Relaxed structures: Si0.25Ge0.75/Si0.375Ge0.625 on Si0.75Ge0.25(001)

Each layer is strained to the substrate's lattice, and an alloy is one quasirandom cell.

A superlattice of the two layers (Ge66Si30), relaxed in r2SCAN:
96
Lattice="7.7584 0 0 0 7.7584 0 0 0 33.8395" pbc="T T T"
Ge 7.749 0.003 0.719
Ge 3.891 3.91 0.681
Ge 7.745 3.876 0.695
Ge 3.887 7.727 0.694
Ge 1.946 0.01 2.135
Ge 1.94 3.87 2.115
Ge 5.817 3.911 2.15
Ge 5.811 7.727 2.171
Ge 1.932 5.813 3.548
Ge 1.964 1.947 3.587
Ge 5.793 1.951 3.581
Si 5.824 5.808 3.57
Ge 7.755 1.945 5.02
Si 3.882 1.972 4.993
Ge 3.898 5.784 4.959
Ge 7.737 5.812 4.987
Ge 3.886 0.017 6.349
Si 0.016 3.891 6.403
Si 3.861 3.863 6.375
Si 7.749 7.745 6.381
Si 1.946 3.885 7.741
Ge 5.811 3.907 7.768
Ge 5.836 7.728 7.792
Ge 1.92 7.753 7.762
Ge 5.822 1.945 9.187
Ge 1.937 1.972 9.163
Ge 1.967 5.787 9.181
Si 5.794 5.811 9.205
Ge 3.878 1.945 10.611
Ge 0.002 1.95 10.618
Si 3.901 5.813 10.582
Ge 7.737 5.809 10.588
Ge 3.888 3.915 12.02
Ge 3.884 7.722 12.005
Ge 7.756 7.753 12.037
Ge 7.752 3.886 12.054
Ge 1.949 3.887 13.47
Ge 5.812 3.905 13.493
Ge 5.811 7.735 13.481
Ge 1.95 7.753 13.457
Ge 1.972 1.934 14.907
Ge 5.789 1.937 14.915
Ge 1.939 5.827 14.906
Si 5.82 5.823 14.889
Ge 0.004 1.933 16.336
Si 3.878 1.934 16.334
Ge 3.917 5.823 16.311
Ge 7.721 5.826 16.315
Si 3.907 0.019 17.697
Si 3.885 3.86 17.671
Si 7.755 3.888 17.697
Si 7.732 7.751 17.726
Si 5.811 0.021 19.076
Ge 1.947 3.913 19.064
Ge 5.813 3.855 19.074
Ge 1.949 7.725 19.076
Ge 1.94 1.945 20.477
Si 5.818 1.915 20.456
Si 1.968 5.813 20.502
Ge 5.79 5.844 20.483
Ge 3.912 1.941 21.872
Ge 7.724 1.942 21.878
Ge 0.025 5.815 21.884
Si 3.857 5.815 21.882
Ge 0.006 0.003 23.319
Ge 3.904 3.901 23.303
Ge 7.733 3.876 23.34
Ge 3.873 7.735 23.282
Si 5.806 3.886 24.729
Ge 5.806 7.751 24.728
Ge 1.953 0.028 24.753
Ge 1.952 3.852 24.753
Ge 5.788 1.967 26.137
Ge 5.791 5.791 26.144
Si 1.969 1.937 26.167
Ge 1.966 5.822 26.174
Ge 0.023 1.941 27.552
Si 3.859 1.941 27.55
Si 3.891 5.818 27.573
Ge 7.746 5.819 27.576
Si 3.904 0.005 28.904
Si 0.004 3.878 28.942
Si 3.875 3.876 28.893
Si 7.733 0.002 28.954
Si 5.806 0.025 30.294
Ge 1.952 3.909 30.309
Ge 5.807 3.852 30.296
Ge 1.952 7.729 30.298
Ge 1.946 1.936 31.716
Si 5.81 1.913 31.681
Si 1.97 5.823 31.73
Ge 5.788 5.846 31.698
Ge 3.917 1.933 33.116
Ge 7.717 1.931 33.1
Ge 0.019 5.827 33.102
Si 3.862 5.824 33.107
